Relaxed crystal structures

Zr3TiO8 (I-42m), relaxed in r2SCAN:
{"group": "I-42m", "cell": {"a": 5.041, "c": 10.462}, "sites": [["Zr", "2a", 0, 0, 0], ["Zr", "4d", 0, 0.5, 0.25], ["Ti", "2b", 0, 0, 0.5], ["O", "8i", 0.2073, 0.2073, 0.1572], ["O", "8i", 0.2222, 0.2222, 0.4085]]}

Zr3TiO8 (Fmm2), relaxed in r2SCAN:
{"group": "Fmm2", "cell": {"a": 7.033, "b": 7.226, "c": 10.461}, "sites": [["Zr", "4a", 0, 0, 0], ["Zr", "8b", 0.25, 0.25, 0.2496], ["Ti", "4a", 0, 0, 0.5087], ["O", "8d", 0.2146, 0, 0.1573], ["O", "8c", 0, 0.2012, 0.8429], ["O", "8d", 0.2164, 0, 0.41], ["O", "8c", 0, 0.2283, 0.5927]]}

Hf3SiO8 (P-43m), relaxed in r2SCAN:
{"group": "P-43m", "cell": {"a": 4.998}, "sites": [["Hf", "3c", 0, 0.5, 0.5], ["Si", "1a", 0, 0, 0], ["O", "4e", 0.193, 0.193, 0.193], ["O", "4e", 0.6957, 0.6957, 0.6957]]}

Zr3SnO8 (P-43m), relaxed in r2SCAN:
{"group": "P-43m", "cell": {"a": 5.128}, "sites": [["Zr", "3c", 0, 0.5, 0.5], ["Sn", "1a", 0, 0, 0], ["O", "4e", 0.2219, 0.2219, 0.2219], ["O", "4e", 0.711, 0.711, 0.711]]}

Zr3SnO8 (P1), relaxed in r2SCAN:
{"group": "P1", "cell": {"a": 5.164, "b": 5.121, "c": 5.425, "alpha": 89.69, "beta": 96.94, "gamma": 88.11}, "sites": [["Sn", "1a", 0.275, 0.04, 0.208], ["Zr", "1a", 0.7495, 0.5523, 0.3077], ["Zr", "1a", 0.7437, 0.9881, 0.8006], ["Zr", "1a", 0.2876, 0.4866, 0.7338], ["O", "1a", 0.0976, 0.3225, 0.3918], ["O", "1a", 0.9616, 0.8127, 0.1341], ["O", "1a", 0.9654, 0.7257, 0.6327], ["O", "1a", 0.0768, 0.2142, 0.887], ["O", "1a", 0.4759, 0.8083, 0.4805], ["O", "1a", 0.5617, 0.2603, 0.0771], ["O", "1a", 0.6004, 0.3115, 0.5907], ["O", "1a", 0.4765, 0.761, 0.9836]]}

Hf3SiO8 (I-42m), relaxed in r2SCAN:
{"group": "I-42m", "cell": {"a": 4.934, "c": 10.405}, "sites": [["Hf", "2a", 0, 0, 0], ["Hf", "4d", 0, 0.5, 0.25], ["Si", "2b", 0, 0, 0.5], ["O", "8i", 0.19, 0.19, 0.1614], ["O", "8i", 0.2026, 0.2026, 0.4162]]}

Hf3SiO8 (C2), relaxed in r2SCAN:
{"group": "C2", "cell": {"a": 11.351, "b": 4.921, "c": 4.953, "beta": 113.51}, "sites": [["Hf", "2a", 0, 0, 0], ["Hf", "4c", 0.2483, 0.0168, 0.7428], ["Si", "2b", 0, 0.4954, 0.5], ["O", "4c", 0.0833, 0.6981, 0.3735], ["O", "4c", 0.0836, 0.2894, 0.7756], ["O", "4c", 0.1606, 0.8069, 0.9625], ["O", "4c", 0.1629, 0.1891, 0.342]]}

Hf3SnO8 (P2), relaxed in r2SCAN:
{"group": "P2", "cell": {"a": 4.882, "b": 5.728, "c": 5.217, "beta": 90.51}, "sites": [["Hf", "1a", 0, 0, 0], ["Hf", "1b", 0, 0.6424, 0.5], ["Hf", "1c", 0.5, 0.4998, 0], ["Sn", "1d", 0.5, 0.1474, 0.5], ["O", "2e", 0.2208, 0.7115, 0.83], ["O", "2e", 0.231, 0.9239, 0.329], ["O", "2e", 0.2729, 0.4225, 0.3251], ["O", "2e", 0.2752, 0.2105, 0.8249]]}

Hf3SnO8 (P1), relaxed in r2SCAN:
{"group": "P1", "cell": {"a": 5.134, "b": 5.092, "c": 5.395, "alpha": 89.65, "beta": 97.19, "gamma": 88.43}, "sites": [["Sn", "1a", 0.275, 0.04, 0.208], ["Hf", "1a", 0.7474, 0.5512, 0.3104], ["Hf", "1a", 0.7427, 0.9861, 0.8029], ["Hf", "1a", 0.2879, 0.4848, 0.7303], ["O", "1a", 0.0976, 0.3276, 0.3877], ["O", "1a", 0.9551, 0.8167, 0.1374], ["O", "1a", 0.9628, 0.7218, 0.6366], ["O", "1a", 0.0779, 0.2111, 0.8822], ["O", "1a", 0.474, 0.804, 0.4826], ["O", "1a", 0.5648, 0.2595, 0.0739], ["O", "1a", 0.5992, 0.306, 0.5869], ["O", "1a", 0.4731, 0.7575, 0.9837]]}
